Relaxed point defects in Al2NO2Li (Cmc21)

Each is one defect in a periodic cell, named by the atoms that it adds and removes. Nearby atoms may have rearranged, and its site needn't be the most stable one. Unless it was free, the lattice is the bulk crystal's, which may come from another functional.

Al in place of one O atom (Al25Li12N12O23, charge -2, atomic moments summing to 0.4 μB), loosely relaxed in r2SCAN+rVV10:
72
Lattice="1.5224 -8.0641 4.9137 1.5224 -8.0641 -4.9137 9.1347 0 4.9137" pbc="T T T"
O 3.255 -9.185 -2.956
Al 1.544 -6.845 -2.875
Li 3.63 -7.479 -2.131
N 3.045 -12.528 -0.782
O 4.632 -10.002 -0.655
O 7.627 -9.966 -0.661
N 4.572 -4.512 -0.646
N 1.509 -4.366 -0.57
O 6.113 -7.043 -0.505
Al 3.048 -14.369 -0.289
O 3.191 -7.122 -0.266
Al 1.519 -6.283 -0.272
Al 4.545 -11.678 -0.056
Al 7.654 -6.241 -0.055
Al 3.061 -3.548 -0.059
Li 3.061 -8.999 0.005
Li 6.112 -8.938 -0.001
Li 9.156 -8.839 0.018
Al 4.643 -6.229 0.075
O 1.509 -6.08 1.615
O 6.178 -14.28 1.745
O 7.527 -6.158 1.734
N 7.541 -11.662 1.823
N 4.562 -11.595 1.815
N 10.623 -11.47 1.823
O 4.66 -6.121 1.821
N 3.134 -3.588 1.8
N 6.118 -3.552 1.839
O 3.035 -9.076 1.949
O 8.917 -9.173 1.971
O 6.032 -9.043 1.99
O 4.636 -0.997 2.005
Li 3.037 -7.132 2.167
Al 1.505 -4.421 2.25
Li 7.72 -15.219 2.444
Al 3.028 -12.561 2.434
Al 6.031 -12.621 2.384
Al 9.139 -12.438 2.412
Al 10.653 -9.559 2.445
Al 4.61 -4.487 2.435
Al 7.667 -4.497 2.377
Al 4.528 -9.855 2.471
Al 7.476 -9.949 2.487
Li 6.039 -7.176 2.458
Al 3.171 -1.892 2.486
Al 6.146 -1.797 2.484
Li 8.572 -7.438 2.753
O 10.576 -15.081 4.118
O 3.129 -7.028 4.108
O 4.584 -9.943 4.24
O 10.66 -9.927 4.231
O 9.107 -1.846 4.211
N 9.136 -12.518 4.282
O 7.544 -9.992 4.264
N 4.576 -4.499 4.299
N 7.616 -4.467 4.266
O 6.096 -7.04 4.426
O 8.985 -7.109 4.627
Al 10.689 -11.609 4.806
Al 7.608 -11.646 4.881
Li 9.12 -8.986 4.907
Li 3.018 -8.863 4.913
Li 6.082 -8.925 4.926
Al 4.536 -6.283 4.874
Al 6.085 -3.563 4.871
Al 9.12 -3.487 4.88
Al 7.556 -6.187 4.987
N 10.661 -11.573 6.695
O 7.57 -6.035 6.732
O 9.141 -9.065 6.856
Li 9.135 -7.119 7.093
Al 10.654 -9.839 7.358

Al in place of one N atom (Al25Li12N11O24, charge +2), loosely relaxed in r2SCAN+rVV10:
72
Lattice="1.5224 -8.0641 4.9137 1.5224 -8.0641 -4.9137 9.1347 0 4.9137" pbc="T T T"
O 1.564 -6.399 -3.393
O 3.034 -9.068 -2.915
Li 3.064 -7.176 -2.476
O 4.608 -9.937 -0.704
N 4.452 -4.504 -0.633
N 3.083 -12.591 -0.492
O 6.083 -7.043 -0.498
O 3.095 -7.194 -0.435
Al 3.058 -14.554 -0.241
Al 4.733 -11.576 -0.153
Li 6.101 -8.926 -0.013
Li 8.991 -8.826 0.028
Al 1.54 -6.541 0.031
Al 4.559 -6.28 -0.002
Al 7.59 -6.271 0.006
Al 2.933 -3.508 -0.017
Li 3.141 -9.017 0.075
Al 3.201 -12.725 1.505
N 4.63 -11.618 1.733
O 6.07 -14.216 1.752
N 7.634 -11.636 1.826
O 4.606 -6.15 1.762
O 7.647 -6.169 1.794
O 1.52 -6.123 1.781
N 6.089 -3.554 1.83
N 3.031 -3.556 1.867
O 3.069 -9.107 2
O 6.104 -9.076 1.969
O 9.151 -9.076 2.022
O 4.59 -0.994 1.965
N 10.637 -11.528 2.096
Li 7.606 -15.23 2.434
Al 6.09 -12.563 2.399
Li 3.145 -7.207 2.36
Li 6.109 -7.191 2.445
Li 9.164 -7.184 2.442
Al 1.522 -4.469 2.449
Al 4.578 -4.501 2.372
Al 7.567 -4.504 2.356
Al 3.062 -1.758 2.444
Al 9.111 -12.541 2.488
Al 4.596 -9.878 2.468
Al 7.611 -9.867 2.476
Al 6.088 -1.799 2.488
Al 10.668 -9.733 2.678
Al 9.803 -4.538 3.727
O 7.591 -10.007 4.24
O 4.601 -9.939 4.244
N 4.668 -4.515 4.238
O 10.576 -15.114 4.289
O 3.142 -7.068 4.267
N 7.857 -4.45 4.304
O 6.112 -1.932 4.265
O 9.039 -1.554 4.309
N 9.089 -12.557 4.359
O 10.676 -9.917 4.429
O 6.146 -7.014 4.428
O 9.085 -7.232 4.548
Al 10.603 -11.617 4.846
Al 7.526 -11.645 4.872
Li 3.127 -8.874 4.892
Li 6.131 -8.927 4.886
Al 4.606 -6.267 4.887
Al 6.156 -3.588 4.87
Li 9.05 -9.054 4.991
Al 7.652 -6.282 4.981
Al 9.08 -3.019 5.24
O 7.611 -6.104 6.731
N 10.76 -11.716 6.859
O 9.148 -9.14 6.896
Li 9.067 -7.221 7.28
Al 10.685 -9.827 7.444

Al in place of one N atom (Al25Li12N11O24, charge +4), loosely relaxed in r2SCAN+rVV10:
72
Lattice="1.5224 -8.0641 4.9137 1.5224 -8.0641 -4.9137 9.1347 0 4.9137" pbc="T T T"
Li 3.031 -7.156 -3.064
O 3.062 -9.038 -2.91
O 1.525 -6.051 -2.618
Al 1.518 -5.916 -0.865
O 4.652 -9.915 -0.754
N 4.468 -4.503 -0.658
Al 3.045 -14.396 -0.639
N 3.046 -12.523 -0.454
O 6.013 -7.011 -0.48
Li 3.153 -8.929 -0.431
Al 4.702 -11.545 -0.132
Li 6.148 -8.895 -0.069
O 2.797 -6.983 -0.106
Al 3.003 -3.535 -0.067
Li 9.141 -8.989 0.03
Al 7.512 -6.194 0.032
Al 4.509 -6.233 0.066
Al 1.514 -7.639 1.139
Al 3.048 -12.491 1.629
N 4.577 -11.518 1.736
O 6.076 -14.144 1.783
N 7.593 -11.568 1.77
Li 9.148 -7.164 1.847
O 4.622 -6.097 1.819
O 7.611 -6.105 1.789
N 3.033 -3.549 1.816
N 6.13 -3.49 1.782
N 10.678 -11.632 1.876
O 6.036 -8.991 1.939
O 2.875 -8.863 1.916
O 4.615 -0.949 1.9
O 9.116 -9.04 2.028
Al 6.067 -12.486 2.375
Al 9.077 -12.503 2.393
Al 4.525 -9.787 2.389
Al 7.542 -9.827 2.412
Al 10.66 -9.829 2.429
O 1.529 -6.314 2.414
Al 7.623 -4.461 2.397
Al 4.621 -4.422 2.373
Al 3.106 -1.749 2.392
Al 6.133 -1.732 2.374
Li 7.528 -15.188 2.452
Li 6.16 -7.123 2.461
Al 1.54 -4.437 2.455
Li 3.449 -7.16 2.71
O 6.193 -1.866 4.145
O 4.453 -9.965 4.161
O 7.52 -9.962 4.189
O 10.652 -9.859 4.224
N 4.633 -4.467 4.232
N 9.078 -12.526 4.251
N 7.706 -4.518 4.276
O 9.178 -1.936 4.297
Li 9.013 -8.916 4.42
O 6.162 -7.025 4.445
O 10.61 -15.117 4.609
O 3.098 -7.048 4.598
Al 7.546 -11.612 4.826
Al 10.532 -11.529 4.799
Li 6.051 -8.914 4.835
O 9.372 -6.984 4.807
Al 6.155 -3.529 4.811
Li 3.054 -8.966 4.942
Al 4.669 -6.189 4.942
Al 9.176 -3.596 4.919
Al 7.66 -6.246 4.998
N 10.624 -11.561 6.677
O 9.327 -8.858 6.841
O 7.565 -6.116 6.753
Al 10.671 -9.924 7.464
Li 8.726 -7.188 7.645

Al in place of one N atom (Al25Li12N11O24, charge +6), loosely relaxed in r2SCAN+rVV10:
72
Lattice="1.5224 -8.0641 4.9137 1.5224 -8.0641 -4.9137 9.1347 0 4.9137" pbc="T T T"
Li 3.117 -7.161 -3.281
O 3.033 -8.975 -2.865
O 1.526 -6.134 -2.777
Al 1.522 -6.745 -1.218
O 4.657 -9.909 -0.709
N 4.487 -4.493 -0.658
Al 3.045 -14.391 -0.632
N 3.051 -12.511 -0.453
O 6.007 -6.998 -0.504
Li 3.173 -9.041 -0.177
Al 4.7 -11.542 -0.112
Li 6.158 -8.872 -0.054
O 2.812 -7.074 -0.121
Li 9.113 -8.932 -0.002
Al 7.494 -6.182 0.017
Al 3.334 -3.291 0.027
Al 4.507 -6.236 0.051
Al 1.512 -7.612 1.23
Al 3.059 -12.509 1.61
Li 9.058 -7.193 1.641
O 6.094 -14.124 1.766
N 7.613 -11.552 1.769
N 4.568 -11.522 1.765
O 4.589 -6.089 1.799
O 7.598 -6.101 1.776
N 3.021 -3.503 1.81
N 6.129 -3.487 1.78
N 10.682 -11.61 1.887
O 6.051 -8.98 1.932
O 2.876 -8.86 1.916
O 4.598 -0.945 1.9
O 9.143 -9.01 2.037
Li 7.534 -15.174 2.438
Al 6.077 -12.474 2.371
Al 9.069 -12.522 2.406
Al 4.543 -9.771 2.377
Al 7.554 -9.803 2.427
Li 6.152 -7.115 2.442
O 1.531 -6.275 2.423
Al 7.62 -4.464 2.39
Al 4.623 -4.426 2.373
Al 6.112 -1.733 2.386
Al 10.663 -9.808 2.485
Al 1.547 -4.413 2.473
Al 3.082 -1.682 2.456
Li 3.484 -7.171 2.735
N 9.104 -12.521 4.25
O 7.484 -9.976 4.203
O 4.46 -9.881 4.156
N 4.61 -4.455 4.221
O 6.201 -1.863 4.154
O 10.641 -9.843 4.27
N 7.69 -4.504 4.272
O 9.174 -1.867 4.289
O 6.172 -6.993 4.416
O 10.597 -15.103 4.597
O 3.108 -7.036 4.593
Li 8.961 -9.034 4.693
Al 7.6 -11.624 4.827
Al 10.546 -11.535 4.816
Li 6.078 -8.824 4.836
O 9.359 -7.074 4.788
Al 6.094 -3.518 4.809
Li 3.045 -8.945 4.946
Al 4.686 -6.167 4.92
Al 7.666 -6.24 4.98
Al 8.854 -3.378 5.031
N 10.642 -11.583 6.702
O 7.592 -6.114 6.729
O 9.329 -8.86 6.839
Al 10.678 -9.932 7.45
Li 8.688 -7.199 7.665

Al in place of one N atom (Al25Li12N11O24, charge -2), loosely relaxed in r2SCAN+rVV10:
72
Lattice="1.5224 -8.0641 4.9137 1.5224 -8.0641 -4.9137 9.1347 0 4.9137" pbc="T T T"
O 1.524 -6.217 -3.597
O 3.045 -9.01 -2.957
Li 2.911 -7.049 -2.488
N 3.046 -12.513 -0.814
O 4.601 -9.928 -0.708
Al 1.497 -4.84 -0.699
O 7.545 -9.947 -0.647
N 4.674 -4.488 -0.629
Al 3.048 -14.38 -0.473
O 6.064 -7.023 -0.452
Al 4.569 -11.629 -0.222
O 3.135 -7.364 -0.215
Li 6.048 -8.898 0.006
Li 9.055 -8.879 0.01
Al 4.506 -6.248 0.031
Al 7.596 -6.242 0.02
Al 3.183 -3.478 0.001
Li 3.111 -9.146 0.07
Al 1.527 -6.784 0.422
N 4.599 -11.561 1.639
O 6.062 -14.193 1.796
N 7.556 -11.575 1.831
O 4.61 -6.112 1.801
O 7.643 -6.117 1.802
N 6.13 -3.532 1.829
Al 3.047 -12.615 1.94
N 10.56 -11.515 1.902
N 3.139 -3.466 1.883
O 3.052 -9.115 2.041
O 6.089 -9.023 1.988
O 9.108 -8.992 1.993
O 4.599 -0.936 1.981
Al 1.519 -4.498 2.093
O 1.528 -6.41 2.231
Al 6.015 -12.521 2.417
Al 9.074 -12.497 2.409
Li 9.266 -7.035 2.445
Al 4.618 -4.458 2.406
Al 7.69 -4.446 2.424
Li 7.59 -15.172 2.467
Al 4.59 -9.892 2.468
Al 7.604 -9.822 2.475
Al 10.647 -9.763 2.47
Li 3.255 -7.26 2.475
Li 6.131 -7.125 2.473
Al 6.081 -1.794 2.493
Al 3.056 -1.711 2.454
O 7.623 -9.997 4.241
O 4.71 -9.881 4.245
O 10.669 -9.904 4.232
O 10.536 -15.152 4.328
N 9.139 -12.57 4.258
O 3.161 -7.112 4.336
N 4.559 -4.523 4.254
N 7.484 -4.438 4.29
O 9.017 -1.791 4.266
O 6.141 -7.002 4.458
Al 10.665 -11.62 4.695
O 9.045 -7.357 4.704
Al 7.668 -11.647 4.877
Li 3.066 -8.958 4.865
Li 6.189 -8.868 4.901
Al 4.589 -6.262 4.927
Al 7.692 -6.209 4.942
Al 6 -3.55 4.882
Al 8.982 -3.452 4.935
Li 9.094 -9.139 4.976
N 10.634 -11.56 6.556
O 7.574 -6.084 6.714
O 9.131 -9.105 6.924
Al 10.66 -9.9 7.403
Li 8.93 -7.245 7.377

Al in place of one N atom (Al25Li12N11O24, charge -4), loosely relaxed in r2SCAN+rVV10:
72
Lattice="1.5224 -8.0641 4.9137 1.5224 -8.0641 -4.9137 9.1347 0 4.9137" pbc="T T T"
O 3.013 -9.039 -3.014
Li 2.869 -7.051 -2.475
N 2.991 -12.44 -0.783
O 4.553 -9.972 -0.721
O 7.409 -9.962 -0.626
Al 1.325 -5.327 -0.577
N 4.631 -4.54 -0.598
Al 3.059 -14.312 -0.459
O 6.18 -7.043 -0.511
Li 9.044 -8.942 -0.182
O 3.429 -7.439 -0.219
Al 4.502 -11.628 -0.136
Li 3.052 -9.19 0.026
Li 5.971 -8.888 0.039
Al 7.654 -6.204 -0.048
Al 3.018 -3.694 -0.021
Al 4.67 -6.286 0.061
Al 1.871 -7.215 0.772
O 3.009 -14.16 1.336
N 4.574 -11.578 1.733
O 7.635 -5.988 1.687
N 7.54 -11.571 1.849
N 10.572 -11.563 1.774
O 9.124 -9.069 1.775
O 4.717 -6.134 1.838
N 6.053 -3.534 1.822
O 6.034 -14.184 1.885
N 3.098 -3.526 1.862
O 6.121 -9.017 2.041
O 4.474 -0.951 1.968
Al 2.981 -12.558 2.142
O 3.22 -9.054 2.182
Al 1.505 -4.497 2.162
Al 9.086 -12.504 2.332
Al 10.618 -9.818 2.338
Li 9.148 -7.073 2.298
Li 7.608 -15.196 2.403
Al 4.58 -4.486 2.433
Al 7.654 -4.358 2.385
Al 2.981 -1.772 2.429
Al 6.022 -12.52 2.465
Al 4.666 -9.916 2.547
Al 7.666 -9.757 2.519
O 1.755 -6.285 2.454
Al 5.913 -1.824 2.518
Li 6.339 -7.135 2.612
Li 3.469 -7.254 2.698
O 8.322 -7.529 3.894
O 10.599 -9.945 4.077
O 9.055 -1.846 4.119
N 9.119 -12.547 4.196
N 7.413 -4.4 4.237
O 10.586 -15.131 4.302
O 4.695 -10.054 4.306
O 7.628 -10.039 4.257
N 4.48 -4.515 4.299
O 3.118 -7.138 4.497
O 5.958 -6.971 4.547
Al 10.617 -11.58 4.715
Li 3.053 -9.027 4.789
Al 7.631 -6.232 4.8
Al 9.027 -3.525 4.783
Al 7.623 -11.659 4.874
Li 6.195 -8.867 4.885
Li 9.099 -8.879 4.893
Al 5.952 -3.544 4.904
Al 4.495 -6.226 5.038
N 10.62 -11.435 6.569
O 7.606 -6.1 6.618
O 8.874 -9.07 7.037
Al 10.604 -9.607 7.197
Li 8.997 -7.213 7.317

Al in place of one N atom (Al25Li12N11O24, charge +3, atomic moments summing to 0.3 μB), relaxed in r2SCAN+rVV10:
72
Lattice="1.5224 -8.0641 4.9137 1.5224 -8.0641 -4.9137 9.1347 0 4.9137" pbc="T T T"
Li 3.006 -7.112 -2.99
O 3.063 -9.016 -2.897
O 1.516 -6.025 -2.471
O 4.656 -9.944 -0.775
N 3.052 -12.505 -0.665
Al 1.478 -5.913 -0.695
N 4.468 -4.505 -0.683
Al 3.041 -14.343 -0.647
Li 3.165 -8.945 -0.47
O 6.009 -7.008 -0.485
Al 4.616 -11.597 -0.158
Al 2.988 -3.494 -0.157
Li 6.139 -8.912 -0.097
O 2.804 -7.035 -0.096
Li 9.145 -8.972 0.047
Al 7.52 -6.197 0.025
Al 4.495 -6.235 0.055
Al 1.503 -7.726 1.13
N 4.6 -11.49 1.704
N 3.038 -3.53 1.73
O 6.082 -14.139 1.77
N 7.605 -11.568 1.753
O 4.605 -6.092 1.81
O 7.597 -6.11 1.782
N 6.124 -3.492 1.771
N 10.65 -11.595 1.854
O 6.058 -8.969 1.902
O 2.873 -8.895 1.921
Li 9.167 -7.124 1.915
O 4.621 -0.945 1.906
O 9.12 -9.023 2.052
Al 3.079 -12.345 2.206
Al 1.525 -4.491 2.289
Li 7.534 -15.181 2.446
Al 6.078 -12.477 2.35
Al 9.093 -12.49 2.396
Al 4.546 -9.754 2.363
Al 7.545 -9.825 2.392
Al 10.667 -9.829 2.441
O 1.519 -6.409 2.401
Al 7.618 -4.464 2.382
Al 4.598 -4.409 2.352
Al 3.102 -1.762 2.374
Al 6.137 -1.737 2.374
Li 6.148 -7.111 2.457
Li 3.392 -7.144 2.69
O 4.505 -9.881 4.14
O 6.199 -1.87 4.145
O 7.507 -9.973 4.167
O 10.664 -9.876 4.242
N 4.616 -4.464 4.217
N 9.099 -12.522 4.259
N 7.71 -4.532 4.26
O 9.163 -1.928 4.325
Li 9.016 -8.966 4.383
O 6.156 -7.018 4.446
O 10.616 -15.106 4.612
O 3.085 -7.033 4.594
Al 7.556 -11.619 4.812
Al 10.632 -11.586 4.794
Li 6.065 -8.902 4.839
O 9.332 -7.1 4.807
Al 6.148 -3.539 4.793
Li 3.053 -8.939 4.943
Al 4.652 -6.187 4.927
Al 9.203 -3.62 4.91
Al 7.669 -6.261 4.999
N 10.627 -11.565 6.674
O 7.574 -6.108 6.754
O 9.315 -8.896 6.862
Al 10.663 -9.939 7.495
Li 8.771 -7.174 7.633

Al in place of one N atom (Al25Li12N11O24, charge +1, atomic moments summing to 0.4 μB), loosely relaxed in r2SCAN+rVV10:
72
Lattice="1.5224 -8.0641 4.9137 1.5224 -8.0641 -4.9137 9.1347 0 4.9137" pbc="T T T"
O 1.569 -6.333 -3.436
O 3.042 -9.049 -2.94
Li 3.017 -7.132 -2.466
O 4.622 -9.947 -0.725
N 4.445 -4.509 -0.64
N 3.067 -12.551 -0.541
O 6.082 -7.04 -0.486
O 3.095 -7.235 -0.353
Al 3.065 -14.473 -0.286
Al 4.698 -11.597 -0.162
Li 6.102 -8.933 -0.018
Li 9.025 -8.832 0.014
Al 4.549 -6.283 0.006
Al 7.59 -6.251 0.014
Al 2.911 -3.518 -0.035
Li 3.148 -9.062 0.052
Al 1.546 -6.676 0.277
Al 3.108 -12.637 1.64
N 4.63 -11.59 1.7
O 6.084 -14.21 1.775
N 7.621 -11.624 1.804
O 4.61 -6.144 1.769
O 7.649 -6.136 1.797
N 6.096 -3.555 1.826
N 3.037 -3.563 1.855
N 10.627 -11.522 2.039
O 3.066 -9.088 1.991
O 6.097 -9.055 1.97
O 9.13 -9.049 2
O 1.536 -6.252 2.037
O 4.586 -0.991 1.956
Al 7.644 -4.455 2.345
Li 7.601 -15.224 2.446
Al 6.067 -12.545 2.388
Li 3.208 -7.23 2.442
Li 6.125 -7.164 2.446
Li 9.198 -7.151 2.403
Al 1.513 -4.481 2.421
Al 4.589 -4.495 2.376
Al 3.056 -1.763 2.429
Al 9.1 -12.527 2.456
Al 4.587 -9.876 2.459
Al 7.604 -9.858 2.459
Al 6.086 -1.798 2.473
Al 10.659 -9.723 2.602
Al 9.989 -4.783 3.932
O 7.576 -10.016 4.224
O 4.601 -9.937 4.238
N 4.67 -4.516 4.24
O 6.119 -1.932 4.25
O 10.571 -15.111 4.332
N 9.072 -12.556 4.31
O 10.664 -9.877 4.345
O 3.16 -7.065 4.309
N 7.896 -4.467 4.287
O 9.05 -1.602 4.271
O 6.15 -7.011 4.435
O 9.085 -7.281 4.616
Al 10.589 -11.583 4.778
Al 7.526 -11.655 4.864
Li 3.11 -8.869 4.883
Li 6.125 -8.927 4.876
Al 4.612 -6.261 4.912
Al 6.168 -3.59 4.851
Li 9.039 -9.093 4.975
Al 7.664 -6.29 4.982
Al 9.114 -3.091 5.153
N 10.663 -11.583 6.666
O 7.606 -6.101 6.729
O 9.127 -9.096 6.896
Al 10.67 -9.833 7.395
Li 9.01 -7.232 7.367

Al in place of one N atom (Al25Li12N11O24, charge +5, atomic moments summing to 0.4 μB), loosely relaxed in r2SCAN+rVV10:
72
Lattice="1.5224 -8.0641 4.9137 1.5224 -8.0641 -4.9137 9.1347 0 4.9137" pbc="T T T"
Li 3.049 -7.167 -3.118
O 3.056 -9.033 -2.916
O 1.525 -6.064 -2.663
Al 1.517 -6.106 -0.947
O 4.653 -9.916 -0.741
N 4.477 -4.505 -0.664
Al 3.044 -14.402 -0.641
N 3.048 -12.522 -0.46
O 6.016 -7.011 -0.489
Li 3.158 -8.976 -0.317
Al 4.705 -11.545 -0.128
Li 6.157 -8.888 -0.067
O 2.803 -6.996 -0.104
Li 9.124 -8.965 0.026
Al 7.511 -6.199 0.033
Al 3.169 -3.417 -0.025
Al 4.518 -6.24 0.063
Al 1.513 -7.629 1.167
Al 3.054 -12.496 1.595
N 4.572 -11.519 1.744
O 6.078 -14.143 1.781
N 7.599 -11.57 1.768
Li 9.13 -7.183 1.797
O 4.615 -6.101 1.813
O 7.611 -6.109 1.79
N 3.03 -3.541 1.81
N 6.128 -3.493 1.779
N 10.678 -11.622 1.882
O 6.044 -8.989 1.93
O 2.874 -8.865 1.897
O 4.608 -0.953 1.895
O 9.122 -9.048 2.006
Li 7.528 -15.187 2.448
Al 6.069 -12.486 2.364
Al 9.07 -12.515 2.401
Al 4.533 -9.777 2.37
Al 7.549 -9.822 2.411
O 1.53 -6.3 2.415
Al 7.621 -4.465 2.387
Al 4.628 -4.434 2.375
Al 3.095 -1.722 2.414
Al 6.125 -1.736 2.372
Al 10.66 -9.803 2.457
Li 6.162 -7.125 2.455
Al 1.54 -4.428 2.465
Li 3.462 -7.171 2.718
O 4.455 -9.927 4.149
O 6.199 -1.868 4.14
O 7.508 -9.972 4.189
O 10.646 -9.857 4.244
N 4.625 -4.468 4.228
N 9.089 -12.532 4.252
N 7.699 -4.518 4.271
O 9.177 -1.903 4.281
O 6.16 -7.015 4.435
O 10.609 -15.116 4.609
Li 8.992 -8.967 4.559
O 3.098 -7.047 4.6
Al 7.574 -11.618 4.825
Al 10.534 -11.534 4.799
Li 6.064 -8.877 4.831
O 9.365 -6.996 4.809
Al 6.127 -3.523 4.81
Li 3.049 -8.951 4.947
Al 4.668 -6.189 4.94
Al 7.652 -6.248 4.997
Al 9.017 -3.487 4.973
N 10.632 -11.575 6.681
O 7.571 -6.118 6.747
O 9.33 -8.861 6.82
Al 10.673 -9.93 7.444
Li 8.707 -7.203 7.654

Al in place of one N atom (Al25Li12N11O24, charge -1, atomic moments summing to 0.5 μB), loosely relaxed in r2SCAN+rVV10:
72
Lattice="1.5224 -8.0641 4.9137 1.5224 -8.0641 -4.9137 9.1347 0 4.9137" pbc="T T T"
O 1.519 -6.25 -3.581
O 3.048 -9.018 -2.949
Li 2.925 -7.078 -2.523
N 3.048 -12.515 -0.748
O 7.583 -9.965 -0.66
O 4.611 -9.925 -0.696
Al 1.506 -4.872 -0.724
N 4.566 -4.487 -0.63
Al 3.044 -14.398 -0.454
O 6.061 -7.023 -0.461
Al 4.598 -11.62 -0.204
O 3.11 -7.32 -0.228
Li 6.078 -8.909 -0.003
Li 9.062 -8.879 0.008
Al 4.518 -6.265 0.035
Al 7.59 -6.245 0.02
Al 3.129 -3.404 0.026
Li 3.113 -9.123 0.051
Al 1.519 -6.79 0.462
N 4.6 -11.57 1.66
O 6.062 -14.196 1.797
N 7.576 -11.588 1.82
O 4.603 -6.114 1.8
O 7.642 -6.121 1.802
N 6.116 -3.539 1.821
Al 3.049 -12.628 1.882
N 10.587 -11.532 1.907
N 3.117 -3.479 1.889
O 3.048 -9.101 2.013
O 6.093 -9.028 1.974
O 9.115 -9.012 1.993
O 4.595 -0.947 1.977
Al 1.521 -4.501 2.184
O 1.523 -6.398 2.254
Al 6.031 -12.52 2.397
Al 9.084 -12.506 2.412
Al 4.586 -9.877 2.447
Li 9.245 -7.074 2.408
Al 4.613 -4.463 2.408
Al 7.673 -4.447 2.401
Li 7.589 -15.18 2.464
Al 7.602 -9.831 2.466
Al 10.652 -9.768 2.486
Li 3.256 -7.259 2.491
Li 6.128 -7.134 2.465
Al 6.085 -1.795 2.481
Al 3.057 -1.712 2.468
O 7.595 -10.005 4.234
O 4.68 -9.851 4.23
O 10.66 -9.902 4.245
O 10.531 -15.152 4.336
N 9.11 -12.567 4.263
O 3.162 -7.098 4.34
N 4.594 -4.516 4.258
N 7.607 -4.451 4.289
O 9.042 -1.763 4.251
O 6.133 -7.004 4.449
Al 10.64 -11.613 4.715
O 9.057 -7.315 4.688
Al 7.617 -11.657 4.865
Li 3.065 -8.923 4.872
Li 6.174 -8.867 4.895
Al 4.59 -6.258 4.929
Al 7.665 -6.233 4.95
Al 6.063 -3.567 4.867
Li 9.07 -9.121 4.952
Al 9.049 -3.381 4.959
N 10.633 -11.57 6.578
O 7.579 -6.091 6.715
O 9.131 -9.097 6.901
Al 10.66 -9.886 7.383
Li 8.923 -7.252 7.397

Al in place of one N atom (Al25Li12N11O24, charge -3, atomic moments summing to 0.4 μB), loosely relaxed in r2SCAN+rVV10:
72
Lattice="1.5224 -8.0641 4.9137 1.5224 -8.0641 -4.9137 9.1347 0 4.9137" pbc="T T T"
O 3.027 -9.042 -2.962
Li 2.888 -7.065 -2.449
N 2.994 -12.469 -0.783
O 4.59 -9.973 -0.722
O 7.487 -9.931 -0.669
Al 1.3 -5.29 -0.609
N 4.622 -4.517 -0.611
Al 3.057 -14.342 -0.451
O 6.181 -7.036 -0.533
Al 4.504 -11.631 -0.152
O 3.452 -7.432 -0.238
Li 9.064 -8.927 -0.098
Al 7.655 -6.212 -0.055
Li 3.091 -9.183 -0.012
Li 6.01 -8.881 0.004
Al 4.692 -6.264 0.043
Al 3.009 -3.681 -0.035
Al 1.959 -7.056 0.711
O 3.017 -14.215 1.342
N 4.541 -11.574 1.72
O 7.622 -6.025 1.683
N 7.528 -11.553 1.834
N 10.567 -11.554 1.84
O 9.122 -9.07 1.833
O 4.7 -6.117 1.822
N 3.098 -3.515 1.849
N 6.079 -3.52 1.819
O 6.019 -14.164 1.878
O 6.067 -9.013 2.027
O 4.533 -0.951 1.95
Al 2.993 -12.612 2.113
O 3.076 -9.045 2.066
Al 1.509 -4.499 2.167
Al 9.063 -12.497 2.349
Li 9.139 -7.092 2.316
Li 7.593 -15.186 2.395
Al 10.623 -9.806 2.409
O 1.737 -6.337 2.419
Al 4.588 -4.463 2.423
Al 7.643 -4.411 2.397
Al 3.026 -1.763 2.43
Al 6.013 -12.495 2.45
Al 4.583 -9.893 2.493
Al 7.626 -9.756 2.511
Al 6.013 -1.785 2.472
Li 6.315 -7.136 2.604
Li 3.477 -7.261 2.697
O 8.341 -7.49 3.931
N 9.111 -12.544 4.208
O 10.617 -9.92 4.168
O 9.058 -1.879 4.199
O 10.584 -15.148 4.291
O 4.608 -10.034 4.254
O 7.605 -10.022 4.254
N 4.485 -4.506 4.289
N 7.406 -4.41 4.25
O 3.12 -7.152 4.479
O 5.938 -6.983 4.541
Al 10.619 -11.598 4.724
Al 7.583 -6.235 4.824
Al 7.619 -11.646 4.871
Li 3.041 -9.013 4.879
Li 6.145 -8.877 4.862
Li 9.081 -8.875 4.864
Al 5.951 -3.519 4.884
Al 8.989 -3.549 4.87
Al 4.485 -6.218 5.031
N 10.624 -11.515 6.589
O 7.594 -6.095 6.634
O 9.039 -9.064 6.942
Al 10.619 -9.808 7.333
Li 9.013 -7.186 7.308
